Relaxed point defects in ZnCa2Se3Ba6O18 (P-3m1)

Each is one defect in a periodic cell, named by the atoms that it adds and removes. Nearby atoms may have rearranged, and its site needn't be the most stable one. Unless it was free, the lattice is the bulk crystal's, which may come from another functional.

Se in place of one O atom (Ba18Ca6O53Se10Zn3, charge +2), relaxed in r2SCAN:
90
Lattice="8.6144 4.9735 0 0 9.9471 0 0 0 14.1075" pbc="T T T"
Ba 2.937 1.708 1.116
O 4.132 4.248 1.128
Ba 5.664 6.476 1.079
Ba 0.071 6.815 1.087
Se 6.929 9.332 1.147
O 5.076 9.2 1.154
O 0.011 1.717 1.296
O 1.025 4.093 1.254
O 7.081 4.13 1.279
O 2.943 6.943 1.317
O 1.762 9.114 1.301
O 5.704 11.951 1.261
Se 5.817 13.252 2.383
Se 0.064 3.169 2.465
Se 2.763 8.235 2.487
O 1.38 2.492 3.349
O 5.725 4.799 3.331
O 4.481 2.624 3.383
Ba 2.875 4.932 3.441
O 1.527 7.549 3.441
O 4.135 7.591 3.389
O 2.952 9.752 3.363
O 7.057 12.534 3.393
O 0.04 4.652 3.504
O 7.392 7.425 3.457
Ba 8.602 14.907 3.53
Ba 5.68 10.017 3.714
Ca 5.725 6.618 4.727
Ca 8.594 11.535 4.751
Ca 2.887 11.602 4.755
Ba 0.003 3.284 5.948
Ba 5.739 3.331 5.939
O 2.859 3.488 6.012
O 1.588 5.703 6.028
O 4.137 5.697 6
O 7.329 5.681 6.005
Ba 2.854 8.262 5.971
O 0 8.443 6.021
O 5.729 8.471 6.026
O 1.276 10.657 6.006
O 4.449 10.687 6.059
O 7.004 10.684 6.052
Se 2.864 4.962 7.058
Se 5.734 9.937 7.086
Se 8.608 14.896 7.063
O 1.592 4.226 8.113
O 4.147 4.221 8.099
O 2.871 6.438 8.107
O 8.61 6.428 8.098
O 1.274 9.192 8.112
O 4.458 9.195 8.121
O 7.015 9.194 8.117
O 5.737 11.408 8.131
O 7.331 14.16 8.107
Ba 2.852 1.652 8.243
Ba 0.007 6.629 8.245
Ba 5.74 6.598 8.23
Ca 0.007 3.299 9.409
Ca 2.857 8.275 9.429
Ca 5.736 13.255 9.434
Ba 5.749 9.929 10.448
Ba 2.875 4.966 10.599
Ba 8.604 14.903 10.622
O 1.581 2.354 10.706
O 5.754 5.14 10.723
O 4.472 7.348 10.673
O 7.025 7.34 10.702
O 7.359 12.344 10.747
O 0.029 5.157 10.777
O 1.301 7.359 10.791
O 2.878 10.107 10.769
O 4.14 12.311 10.751
Se 5.729 6.622 11.719
Se 2.838 1.651 11.753
Se 0.005 6.646 11.781
O 2.824 3.142 12.807
O 4.439 5.884 12.788
O 7.061 5.863 12.842
O 5.732 8.097 12.76
O 1.529 0.882 12.857
Ba 0.029 3.264 12.872
O 1.382 5.866 12.934
O 0.024 8.174 12.875
O 4.1 10.883 12.89
O 7.356 10.893 12.863
Ba 5.721 3.374 12.981
Ba 2.855 8.269 12.957
Zn 5.642 9.969 13.41
Zn 2.865 4.909 13.937
Zn 8.554 5.106 14.031

Se in place of one O atom (Ba18Ca6O53Se10Zn3, charge +4), loosely relaxed in r2SCAN:
90
Lattice="8.6144 4.9735 0 0 9.9471 0 0 0 14.1075" pbc="T T T"
Zn 4.77 10.514 0.444
Ba 2.543 1.849 1.233
O 4.349 4.109 1.2
O 7.05 4.132 1.238
Ba 5.68 6.532 1.156
Ba 0.071 6.755 1.164
O 2.823 6.769 1.24
O 1.501 9.114 1.202
O 1.127 4.116 1.288
O 8.481 6.948 1.277
O 4.141 8.958 1.3
O 5.799 11.848 1.298
Se 5.71 3.371 2.35
Se 2.817 8.301 2.351
Se 0.047 3.301 2.452
O 7.2 7.708 3.226
O 8.42 9.824 3.222
O 4.401 2.629 3.319
O 5.689 4.847 3.335
O 1.526 7.584 3.338
O 2.805 9.806 3.32
O 4.075 7.571 3.389
O 6.972 12.592 3.388
O 1.215 2.621 3.488
Ba 2.886 5.036 3.523
Ba 8.573 14.89 3.523
Ba 5.662 10.001 3.613
Ca 5.731 6.657 4.711
Ca 8.591 11.613 4.713
Ca 2.893 11.598 4.754
Ba 5.752 3.327 5.902
Ba 2.869 8.283 5.903
Ba 0.011 3.313 5.973
O 2.888 3.496 6.011
O 1.604 5.702 5.997
O 4.168 5.704 6
O 7.354 5.712 5.997
O 0.019 8.466 6
O 5.773 8.466 6.01
O 1.293 10.677 6.011
O 4.494 10.672 6.011
O 7.045 10.666 6.01
Se 2.899 4.963 7.053
Se 0.028 9.934 7.052
Se 5.777 9.931 7.064
O 0.023 1.457 8.109
O 1.622 4.23 8.109
O 4.186 4.222 8.104
O 2.905 6.435 8.102
O 1.312 9.187 8.104
O 4.51 9.193 8.104
O 7.057 9.191 8.116
O 5.781 11.394 8.104
O 7.369 14.166 8.1
Ba 0.051 6.617 8.184
Ba 5.785 6.599 8.18
Ba 2.908 11.585 8.213
Ca 0.04 3.294 9.386
Ca 2.964 8.276 9.383
Ca 5.803 13.19 9.38
Ba 2.964 4.915 10.561
Ba 0.102 9.89 10.559
Ba 5.792 9.922 10.592
O 1.676 2.351 10.702
O 5.833 5.045 10.729
O 1.426 7.332 10.74
O 0.105 5.111 10.81
O 4.621 7.343 10.817
O 7.114 7.29 10.799
O 2.932 10.096 10.756
O 7.446 12.237 10.812
O 4.21 12.311 10.758
Se 5.861 6.446 11.709
Se 0.211 6.621 11.721
Se 2.933 11.572 11.753
Ba 0.31 3.125 12.796
O 4.204 10.839 12.796
O 2.94 3.162 12.875
O 1.376 5.824 12.893
O 7.129 5.834 12.875
O 4.562 5.894 12.853
O 0.065 8.042 12.854
O 1.609 10.794 12.873
Ba 2.937 8.275 12.972
O 5.813 8.352 13.002
O 7.158 10.762 12.981
Ba 5.784 13.229 12.97
Se 6.695 9.446 14.042
Zn 2.985 5.037 14.067
Zn 0.005 9.805 14.06

Se in place of one O atom (Ba18Ca6O53Se10Zn3, charge +6), loosely relaxed in r2SCAN:
90
Lattice="8.6144 4.9735 0 0 9.9471 0 0 0 14.1075" pbc="T T T"
Se 6.636 9.452 0.097
Zn 4.639 10.578 0.455
Ba 2.49 1.887 1.25
O 4.351 4.073 1.188
O 7.04 4.104 1.235
Ba 5.674 6.484 1.178
Ba 0.099 6.777 1.183
O 2.836 6.783 1.242
O 1.534 9.127 1.186
O 1.058 4.141 1.26
O 8.435 6.979 1.261
O 4.19 8.948 1.265
O 5.815 11.799 1.267
Se 5.711 3.354 2.349
Se 2.829 8.308 2.35
Se 0.018 3.314 2.467
O 7.19 7.707 3.239
O 8.414 9.828 3.237
O 4.404 2.604 3.295
O 5.683 4.823 3.337
O 1.541 7.606 3.341
O 2.833 9.819 3.288
O 4.085 7.578 3.375
O 6.972 12.575 3.37
O 1.208 2.627 3.468
Ba 8.57 4.947 3.517
Ba 2.879 5.034 3.52
Ba 5.658 10.005 3.622
Ca 5.735 6.649 4.705
Ca 2.897 11.597 4.744
Ca 8.601 11.613 4.706
Ba 5.751 3.326 5.892
Ba 2.871 8.287 5.894
Ba 0.01 3.316 5.964
O 2.885 3.499 6.006
O 1.608 5.703 6.001
O 4.163 5.702 5.996
O 7.357 5.713 5.999
O 0.02 8.474 5.994
O 5.775 8.465 6.014
O 1.289 10.681 6.005
O 4.495 10.674 6.022
O 7.047 10.669 6.014
Se 2.898 4.964 7.047
Se 0.026 9.938 7.045
Se 5.782 9.93 7.063
O 0.024 1.457 8.108
O 1.626 4.232 8.108
O 4.183 4.221 8.092
O 2.912 6.433 8.096
O 1.312 9.195 8.091
O 4.525 9.195 8.104
O 7.062 9.191 8.11
O 5.79 11.386 8.104
O 7.375 14.164 8.093
Ba 0.056 6.621 8.162
Ba 5.785 6.596 8.163
Ba 2.914 11.585 8.208
Ca 0.032 3.302 9.385
Ca 2.98 8.295 9.362
Ca 5.797 13.174 9.362
Ba 2.963 4.899 10.544
Ba 0.113 9.911 10.542
Ba 5.804 9.917 10.599
O 1.652 2.365 10.729
O 5.832 5.023 10.681
O 1.442 7.362 10.682
O 0.084 5.134 10.837
O 7.084 7.313 10.835
O 2.92 10.106 10.759
O 4.197 12.319 10.759
O 4.616 7.347 10.852
O 7.437 12.232 10.851
Se 5.843 6.389 11.675
Se 0.264 6.671 11.676
Se 2.923 11.58 11.752
Ba 0.271 3.16 12.809
O 4.568 5.864 12.838
O 0.086 8.042 12.838
O 4.231 10.824 12.771
O 2.938 3.152 12.893
O 7.1 5.832 12.852
O 1.378 5.862 12.856
O 1.612 10.802 12.893
Ba 2.95 8.269 12.967
Ba 5.799 13.212 12.97
O 5.901 8.363 13.168
O 7.196 10.63 13.156
Zn 3.008 4.998 14.034
Zn 0.056 9.811 14.031

Se in place of one O atom (Ba18Ca6O53Se10Zn3, charge -2), loosely relaxed in r2SCAN:
90
Lattice="8.6144 4.9735 0 0 9.9471 0 0 0 14.1075" pbc="T T T"
Zn 5.279 10.216 0.062
Se 7.028 9.197 0.959
Ba 2.692 1.762 1.145
O 1.611 4.252 1.063
O 8.608 6.427 1.059
Ba 5.756 6.509 1.081
Ba 0.116 6.69 1.08
O 4.434 4.088 1.309
O 2.91 6.831 1.278
O 1.549 9.041 1.31
O 4.089 9.112 1.31
O 5.642 11.798 1.31
O 7.026 13.961 1.278
Se 5.718 3.312 2.333
Se 2.863 8.315 2.334
Se 0.064 3.281 2.582
O 4.449 2.608 3.436
O 5.766 4.792 3.398
Ba 2.889 4.994 3.398
O 1.605 7.534 3.399
O 4.165 7.585 3.389
O 2.838 9.766 3.436
O 7.002 12.496 3.388
Ba 8.605 14.898 3.396
O 1.361 2.531 3.524
O 0.079 4.769 3.549
O 7.397 7.497 3.55
Ba 5.664 9.993 3.545
Ca 5.724 6.626 4.701
Ca 8.611 11.626 4.701
Ca 2.91 11.584 4.752
Ba 0.014 3.309 5.947
Ba 5.748 3.329 5.863
Ba 2.863 8.279 5.865
O 2.875 3.501 6.03
O 1.594 5.722 6.035
O 4.151 5.715 6.022
O 7.327 5.707 6.036
O 5.741 8.471 6.032
O 1.277 10.682 6.031
O 7.021 10.687 6.032
O 8.612 13.443 6.023
O 4.468 10.684 6.067
Se 0.001 0 7.062
Se 2.873 4.974 7.06
Se 5.756 9.939 7.085
O 0.006 1.471 8.119
O 1.602 4.234 8.118
O 4.158 4.234 8.102
O 2.88 6.446 8.11
O 1.283 9.203 8.103
O 4.489 9.2 8.131
O 7.038 9.2 8.116
O 5.765 11.408 8.13
O 7.343 14.178 8.111
Ba 0.011 6.637 8.242
Ba 5.742 6.621 8.243
Ba 2.885 11.597 8.245
Ca 0.004 3.314 9.43
Ca 2.885 8.289 9.412
Ca 5.75 13.252 9.413
Ba 2.874 4.973 10.644
Ba 0.004 9.946 10.644
O 1.627 2.377 10.658
O 5.7 5.124 10.708
O 0.025 5.188 10.679
O 4.431 7.296 10.684
O 7.005 7.331 10.68
O 1.285 7.42 10.707
Ba 5.787 9.922 10.689
O 2.916 10.123 10.689
O 4.178 12.308 10.689
O 7.384 12.408 10.684
Se 5.727 6.6 11.748
Se 0.021 6.661 11.748
Se 2.888 11.596 11.725
O 2.915 3.113 12.766
O 6.996 5.825 12.781
O 1.326 5.948 12.781
O 5.673 8.029 12.765
O 1.633 10.841 12.766
O 4.221 10.826 12.76
O 7.371 10.966 12.766
Ba 0.126 3.242 12.935
O 4.334 5.77 12.859
O 0.044 8.281 12.858
Ba 5.762 3.329 12.976
Ba 2.867 8.268 12.975
Zn 2.941 5.023 14.089
Zn 8.607 14.837 14.087

Se in place of one O atom (Ba18Ca6O53Se10Zn3, charge +3, atomic moments summing to 0.9 μB), loosely relaxed in r2SCAN:
90
Lattice="8.6144 4.9735 0 0 9.9471 0 0 0 14.1075" pbc="T T T"
Se 5.979 9.626 1.037
Ba 2.879 1.702 1.101
O 4.11 4.202 1.105
Ba 5.709 6.398 1.094
Ba 0.103 6.782 1.121
O 4.324 9.12 1.094
O 7.376 14.161 1.113
O 5.836 11.348 1.185
O 1.05 4.151 1.278
O 2.921 6.866 1.347
O 8.482 6.959 1.302
O 1.714 9.075 1.327
Se 0.104 3.273 2.477
Se 5.765 3.336 2.549
Se 2.821 8.253 2.467
O 8.493 9.782 3.329
O 1.341 2.596 3.43
O 5.75 4.833 3.41
O 4.199 7.61 3.381
O 7.319 7.629 3.365
O 2.943 9.772 3.392
O 4.468 2.583 3.454
Ba 2.893 4.993 3.472
O 1.592 7.559 3.471
Ba 0.014 9.946 3.475
O 7.052 12.547 3.468
Ba 5.708 9.993 3.89
Ca 0.022 6.617 4.774
Ca 5.755 6.649 4.752
Ca 2.874 11.591 4.786
Ba 0.031 3.296 5.979
Ba 5.758 3.354 6.001
O 2.882 3.488 6.026
O 1.601 5.687 6.021
O 4.155 5.701 6.004
O 7.35 5.704 6.009
Ba 2.856 8.265 5.969
O 0.011 8.464 6.026
O 1.285 10.672 6.018
O 5.752 8.469 6.056
O 4.461 10.693 6.086
O 7.034 10.686 6.061
Se 2.886 4.959 7.068
Se 0.012 9.936 7.068
Se 5.757 9.941 7.089
O 0.01 1.468 8.103
O 1.609 4.224 8.118
O 4.169 4.224 8.112
O 2.887 6.438 8.103
O 1.294 9.202 8.115
O 4.477 9.194 8.117
O 7.049 9.196 8.104
O 5.764 11.415 8.123
O 7.348 14.172 8.117
Ba 5.756 6.579 8.243
Ba 2.855 1.66 8.257
Ba 0.046 6.635 8.254
Ca 0.037 3.288 9.43
Ca 2.871 8.262 9.434
Ca 5.761 13.25 9.46
Ba 5.764 9.901 10.268
Ba 2.905 4.951 10.609
Ba 0.01 9.917 10.608
O 1.584 2.334 10.74
O 5.762 5.131 10.724
O 1.309 7.313 10.727
O 4.498 7.369 10.719
O 7.033 7.358 10.707
O 4.159 12.29 10.746
O 0.031 5.117 10.784
O 2.885 10.092 10.784
O 7.344 12.272 10.777
Se 5.767 6.599 11.729
Se 0.053 6.613 11.762
Se 2.867 11.589 11.756
O 2.846 3.112 12.821
O 4.466 5.866 12.81
O 7.07 5.861 12.809
O 0.07 8.098 12.819
O 5.786 8.067 12.848
Ba 0.059 3.259 12.917
O 1.422 5.839 12.896
Zn 5.768 10.001 12.909
O 1.517 10.797 12.912
O 7.462 10.848 12.932
O 4.113 10.875 12.894
Ba 5.76 3.367 13.04
Ba 2.878 8.254 12.958
Zn 0.005 9.931 13.941
Zn 2.882 4.97 13.951

Se in place of one O atom (Ba18Ca6O53Se10Zn3, charge +1, atomic moments summing to 0.8 μB), loosely relaxed in r2SCAN:
90
Lattice="8.6144 4.9735 0 0 9.9471 0 0 0 14.1075" pbc="T T T"
Zn 0.002 0.012 0.001
Zn 2.867 4.965 0.001
Ba 5.662 6.495 1.106
Ba 0.077 6.776 1.11
Ba 2.935 11.569 1.126
O 0.039 1.794 1.249
O 1.334 4.04 1.247
O 4.385 4.109 1.239
O 1.524 9.066 1.238
Se 6.873 9.303 1.225
O 7.077 4.12 1.252
O 2.844 6.738 1.254
O 4.1 9.009 1.269
O 5.73 11.851 1.267
Se 5.754 3.323 2.331
Se 2.875 8.276 2.332
Se 0.163 3.222 2.383
O 1.383 2.515 3.365
O 4.466 2.615 3.393
O 0.087 4.722 3.376
O 5.752 4.8 3.356
O 1.592 7.542 3.358
O 4.147 7.54 3.37
O 7.435 7.515 3.372
O 2.844 9.746 3.393
O 7.029 12.536 3.369
Ba 2.904 4.983 3.489
Ba 0.008 9.915 3.489
Ba 5.576 10.047 3.726
Ca 5.759 6.644 4.684
Ca 2.877 11.602 4.746
Ca 8.612 11.586 4.684
Ba 0.009 3.312 5.915
Ba 5.751 3.347 5.9
Ba 2.849 8.267 5.901
O 1.274 0.741 6.018
O 2.868 3.501 6.018
O 1.59 5.714 6.014
O 4.156 5.715 6.008
O 7.333 5.713 6.014
O 0 8.465 6.009
O 5.727 8.482 6.021
O 7.005 10.695 6.021
O 4.434 10.704 6.093
Se 2.874 4.975 7.06
Se 0.001 9.945 7.06
Se 5.742 9.948 7.083
O 0.001 1.474 8.107
O 1.596 4.237 8.107
O 4.155 4.233 8.104
O 2.876 6.451 8.103
O 1.283 9.206 8.105
O 4.482 9.198 8.134
O 7.035 9.202 8.1
O 5.762 11.415 8.134
O 7.338 14.179 8.104
Ba 2.861 1.664 8.245
Ba 0.019 6.642 8.228
Ba 5.742 6.611 8.228
Ca 0.011 3.31 9.417
Ca 2.872 8.285 9.428
Ca 5.747 13.264 9.429
Ba 5.759 9.937 10.482
Ba 2.883 4.976 10.636
Ba 0.005 9.935 10.637
O 1.596 2.394 10.738
O 5.76 5.143 10.747
O 0.018 5.159 10.741
O 4.476 7.343 10.723
O 1.296 7.361 10.749
O 7.027 7.351 10.738
O 7.363 12.344 10.729
O 2.882 10.136 10.758
O 4.149 12.33 10.758
Se 2.856 1.667 11.774
Se 0.02 6.639 11.771
Se 5.745 6.61 11.767
O 4.426 5.843 12.842
O 5.736 8.084 12.832
O 0.025 8.166 12.847
O 7.354 10.882 12.839
O 1.565 0.904 12.852
O 2.872 3.166 12.852
Ba 0.052 3.283 12.915
O 1.34 5.866 12.867
O 7.075 5.856 12.863
O 4.153 10.865 12.876
Ba 5.759 3.349 12.976
Ba 2.851 8.26 12.973
Zn 5.675 9.983 13.51

Se in place of one O atom (Ba18Ca6O53Se10Zn3, charge +5, atomic moments summing to 0.8 μB), loosely relaxed in r2SCAN:
90
Lattice="8.6144 4.9735 0 0 9.9471 0 0 0 14.1075" pbc="T T T"
Se 6.647 9.443 0.057
Zn 4.665 10.57 0.461
Ba 2.503 1.878 1.24
O 4.353 4.077 1.186
O 7.046 4.113 1.23
Ba 5.67 6.49 1.184
Ba 0.092 6.778 1.185
O 2.834 6.774 1.233
O 1.528 9.121 1.185
O 1.067 4.134 1.262
O 8.445 6.972 1.261
O 4.173 8.953 1.274
O 5.814 11.813 1.275
Se 5.713 3.356 2.348
Se 2.828 8.305 2.349
Se 0.025 3.309 2.465
O 7.19 7.707 3.232
O 8.413 9.827 3.23
O 4.402 2.606 3.294
O 5.685 4.829 3.333
O 1.537 7.597 3.335
O 2.825 9.817 3.292
O 4.085 7.575 3.373
O 6.973 12.578 3.372
O 1.21 2.625 3.474
Ba 2.888 5.037 3.534
Ba 8.573 14.886 3.532
Ba 5.662 10 3.633
Ca 5.729 6.652 4.714
Ca 8.595 11.615 4.715
Ca 2.895 11.598 4.756
Ba 5.753 3.326 5.9
Ba 2.875 8.284 5.9
Ba 0.013 3.313 5.977
O 2.885 3.496 6.006
O 1.605 5.703 5.998
O 4.167 5.703 5.995
O 7.354 5.713 5.996
O 0.021 8.469 5.993
O 5.776 8.465 6.012
O 1.291 10.683 6.004
O 4.492 10.675 6.02
O 7.048 10.667 6.011
Se 2.9 4.963 7.048
Se 0.028 9.936 7.047
Se 5.781 9.93 7.065
O 0.023 1.46 8.111
O 1.623 4.232 8.112
O 4.187 4.218 8.097
O 2.91 6.433 8.1
O 1.317 9.192 8.096
O 4.522 9.194 8.107
O 7.063 9.19 8.116
O 5.789 11.388 8.107
O 7.374 14.164 8.098
Ba 0.051 6.621 8.16
Ba 5.783 6.599 8.159
Ba 2.909 11.588 8.202
Ca 0.037 3.299 9.376
Ca 2.981 8.289 9.354
Ca 5.802 13.175 9.353
Ba 2.96 4.904 10.532
Ba 0.109 9.911 10.531
Ba 5.797 9.921 10.583
O 1.659 2.362 10.724
O 5.829 5.021 10.689
O 1.442 7.364 10.69
O 0.086 5.133 10.837
O 7.087 7.31 10.833
O 2.924 10.102 10.765
O 4.203 12.318 10.764
O 4.617 7.346 10.852
O 7.437 12.232 10.851
Se 5.845 6.391 11.678
Se 0.261 6.669 11.679
Se 2.926 11.579 11.752
Ba 0.286 3.153 12.8
O 4.567 5.868 12.84
O 0.081 8.043 12.84
O 4.224 10.829 12.783
O 2.937 3.158 12.89
O 7.102 5.832 12.857
O 1.376 5.86 12.86
O 1.608 10.803 12.891
Ba 2.943 8.275 12.967
Ba 5.793 13.217 12.97
O 5.883 8.358 13.139
O 7.189 10.649 13.132
Zn 3 5.015 14.045
Zn 0.042 9.819 14.042

Se in place of one O atom (Ba18Ca6O53Se10Zn3, charge -1, atomic moments summing to 0.9 μB), loosely relaxed in r2SCAN:
90
Lattice="8.6144 4.9735 0 0 9.9471 0 0 0 14.1075" pbc="T T T"
Zn 8.608 14.905 0.015
Zn 5.323 10.245 0.062
Se 7.041 9.132 0.999
Ba 2.754 1.723 1.138
Ba 5.676 6.475 1.084
Ba 0.072 6.709 1.092
O 0.037 1.557 1.186
O 1.533 4.173 1.164
O 4.409 4.056 1.288
O 2.882 6.811 1.261
O 1.531 9.049 1.284
O 4.087 9.105 1.261
O 5.687 11.795 1.289
O 7.029 13.994 1.26
Se 5.723 3.319 2.329
Se 2.859 8.313 2.319
Se 0.098 3.27 2.506
O 1.388 2.543 3.429
O 4.463 2.59 3.414
O 5.749 4.793 3.383
Ba 2.901 5.003 3.434
O 1.61 7.542 3.386
O 4.171 7.588 3.355
O 2.85 9.769 3.405
O 7.014 12.513 3.37
Ba 8.61 14.887 3.436
O 0.103 4.758 3.494
O 7.446 7.485 3.511
Ba 5.67 9.995 3.564
Ca 0.002 6.639 4.694
Ca 5.74 6.635 4.688
Ca 2.904 11.588 4.742
Ba 0.013 3.314 5.936
Ba 5.749 3.328 5.876
Ba 2.866 8.278 5.875
O 1.274 0.737 6.015
O 2.875 3.501 6.019
O 1.595 5.719 6.025
O 4.155 5.718 6.013
O 7.328 5.703 6.026
O 0 8.466 6.019
O 5.742 8.472 6.024
O 7.02 10.687 6.021
O 4.462 10.685 6.058
Se 2.876 4.976 7.057
Se 0.002 9.946 7.059
Se 5.753 9.943 7.08
O 0.007 1.474 8.107
O 1.604 4.234 8.11
O 4.161 4.237 8.098
O 2.879 6.45 8.103
O 1.288 9.208 8.099
O 4.488 9.201 8.127
O 7.038 9.205 8.108
O 5.764 11.412 8.124
O 7.344 14.179 8.109
Ba 0.012 6.637 8.243
Ba 5.744 6.623 8.241
Ba 2.883 11.599 8.243
Ca 0.002 3.316 9.418
Ca 2.884 8.289 9.418
Ca 5.75 13.253 9.417
Ba 2.875 4.977 10.641
Ba 0.002 9.942 10.645
O 1.618 2.379 10.674
O 5.726 5.125 10.733
O 0.023 5.181 10.703
O 4.441 7.295 10.689
O 7.012 7.333 10.698
O 1.289 7.402 10.729
Ba 5.776 9.927 10.68
O 2.904 10.127 10.716
O 4.165 12.32 10.713
O 7.379 12.393 10.699
Se 2.874 11.604 11.742
Se 5.728 6.605 11.763
Se 0.015 6.659 11.769
O 2.896 3.135 12.794
O 7.029 5.84 12.819
O 1.331 5.917 12.818
O 5.674 8.044 12.77
O 1.607 10.847 12.796
O 4.211 10.837 12.787
O 7.358 10.945 12.781
Ba 0.097 3.26 12.877
O 4.35 5.78 12.858
O 0.035 8.251 12.862
Ba 5.761 3.346 12.965
Ba 2.862 8.266 12.971
Zn 2.87 4.983 14.099

Se in place of one Ca atom (Ba18Ca5O54Se10Zn3, charge +2), loosely relaxed in r2SCAN:
90
Lattice="8.6144 4.9735 0 0 9.9471 0 0 0 14.1075" pbc="T T T"
Zn 2.78 4.921 0.019
Zn 0.065 9.921 0.041
Zn 5.752 10.017 0.043
Ba 2.865 1.658 1.128
Ba 8.613 11.599 1.13
O 1.291 4.062 1.218
O 4.433 4.088 1.244
O 7.066 4.089 1.232
Ba 5.739 6.628 1.153
O 2.883 6.772 1.247
O 8.587 6.755 1.209
O 1.558 9.044 1.248
O 4.201 9.05 1.234
O 7.267 9.037 1.205
O 5.737 11.751 1.248
Se 5.736 3.323 2.3
Se 2.877 8.279 2.301
Se 8.592 8.276 2.273
O 1.243 2.568 3.32
O 7.323 7.544 3.324
O 8.587 9.74 3.319
O 2.871 9.752 3.348
O 7.01 12.531 3.347
O 4.466 2.588 3.351
O 5.752 4.793 3.356
Ba 2.868 4.974 3.425
O 1.602 7.551 3.352
O 4.156 7.559 3.358
Ba 5.728 9.95 3.384
Ba 8.607 14.908 3.382
Ca 2.82 1.681 4.618
Ca 8.608 11.547 4.616
Ca 5.764 6.642 4.655
Ba 5.693 3.336 5.813
Ba 2.867 8.233 5.813
Ba 0.034 3.334 5.88
O 2.905 3.504 5.958
O 1.614 5.733 5.957
O 4.182 5.73 5.969
O 4.392 10.717 5.955
O 8.607 13.363 5.951
O 1.235 0.741 6.058
O 7.368 5.715 6.066
O 5.765 8.496 6.064
O 7.003 10.645 6.059
Se 0 9.778 6.943
Se 5.6 10.027 6.945
Se 2.903 4.991 7.014
O 1.664 4.274 8.05
O 4.209 4.247 8.061
O 7.381 4.276 8.092
O 2.908 6.493 8.063
O 4.523 9.222 8.091
O 1.251 9.255 8.082
O 5.769 11.373 8.085
Ba 5.719 6.618 8.247
Ba 2.809 1.734 8.305
O 0.037 1.819 8.35
Ba 0.036 6.537 8.306
O 7.338 9.066 8.347
Se 8.44 8.186 9.357
Ca 2.872 8.292 9.449
Ca 5.746 13.258 9.448
O 7.316 7.537 10.478
Ba 2.737 4.895 10.619
Ba 0.022 0.028 10.691
Ba 5.782 9.946 10.693
O 1.653 2.353 10.821
O 5.738 5.203 10.753
O 4.504 7.334 10.752
O 1.285 7.408 10.791
O 2.914 10.101 10.792
O 8.61 10.201 10.822
O 4.189 12.322 10.79
O 7.339 12.394 10.788
Se 2.903 11.579 11.839
Se 8.609 11.644 11.84
Se 5.55 6.517 11.922
O 6.986 5.898 12.791
O 5.733 8.066 12.787
O 2.898 3.158 12.908
O 4.32 5.807 12.894
O 1.317 5.893 12.91
Ba 8.605 8.283 12.932
O 1.55 10.803 12.913
O 4.207 10.817 12.906
O 7.262 10.862 12.912
O 8.607 13.149 12.904
Ba 2.838 8.303 13.005
Ba 5.74 13.226 13.005

Se in place of one Zn atom (Ba18Ca6O54Se10Zn2, charge +4), loosely relaxed in r2SCAN:
90
Lattice="8.6144 4.9735 0 0 9.9471 0 0 0 14.1075" pbc="T T T"
Zn 2.883 5.036 0.062
Zn 5.705 9.943 0.085
O 0.055 1.386 1.032
O 7.444 14.179 1.032
Ba 5.747 6.635 1.132
Ba 0.032 6.715 1.124
Ba 2.813 11.54 1.123
O 1.294 4.042 1.246
O 4.498 4.023 1.233
O 2.935 6.663 1.22
O 7.377 9.017 1.236
O 4.314 9.056 1.217
O 5.764 11.777 1.244
O 1.72 8.956 1.295
Se 2.921 8.262 2.349
Se 0.014 3.514 2.41
Se 5.583 13.156 2.408
O 1.243 2.6 3.28
O 5.745 4.738 3.277
O 4.212 7.519 3.316
O 7.385 7.577 3.277
O 6.986 12.546 3.277
O 0.007 4.893 3.395
O 1.663 7.506 3.373
O 2.945 9.729 3.372
Ba 0.019 9.936 3.433
O 4.385 12.47 3.392
Ba 2.875 5.013 3.529
Ba 5.712 9.926 3.532
Ca 2.818 1.627 4.722
Ca 5.768 6.617 4.69
Ca 0 6.695 4.722
Ba 5.73 3.318 5.921
Ba 2.876 8.287 5.888
Ba 8.606 8.299 5.923
O 1.261 0.743 6.004
O 2.862 3.495 6.006
O 1.579 5.708 6.013
O 4.143 5.713 5.995
O 7.326 5.717 5.993
O 5.738 8.475 5.995
O 4.46 10.699 6.015
O 7.017 10.696 6.007
O 8.601 13.457 6.005
Se 8.601 4.981 7.04
Se 2.862 4.973 7.053
Se 5.739 9.953 7.054
O 1.589 4.226 8.119
O 4.148 4.241 8.105
O 7.331 4.245 8.092
O 8.603 6.448 8.093
O 2.859 6.45 8.109
O 1.258 9.219 8.093
O 4.457 9.218 8.11
O 7.015 9.206 8.106
O 5.747 11.429 8.12
Ba 2.873 1.666 8.166
Ba 5.721 6.644 8.158
Ba 8.608 11.596 8.168
Ca 5.789 3.356 9.373
Ca 8.6 8.227 9.375
Ca 2.805 8.325 9.365
Ba 2.862 4.984 10.562
Ba 0.002 9.945 10.617
Ba 5.731 9.941 10.564
O 4.22 2.47 10.703
O 4.359 7.421 10.695
O 8.581 10.029 10.708
O 1.614 2.382 10.839
O 5.724 5.206 10.795
O 1.215 7.336 10.816
O 6.961 7.353 10.788
O 2.869 10.194 10.816
O 7.354 12.329 10.842
Se 3.03 1.773 11.698
Se 5.565 6.729 11.682
Se 8.59 11.41 11.702
O 4.447 5.892 12.835
O 5.725 8.099 12.833
O 4.139 10.901 12.849
O 2.866 3.157 12.864
O 1.238 5.885 12.852
O 7.305 10.855 12.869
Ba 0.001 3.275 12.993
O 7.258 5.756 12.997
Ba 2.823 8.321 13.017
Ba 5.779 13.281 12.992
O 0.038 8.505 13.111
O 1.266 10.632 13.11
Se 8.473 5.056 13.98
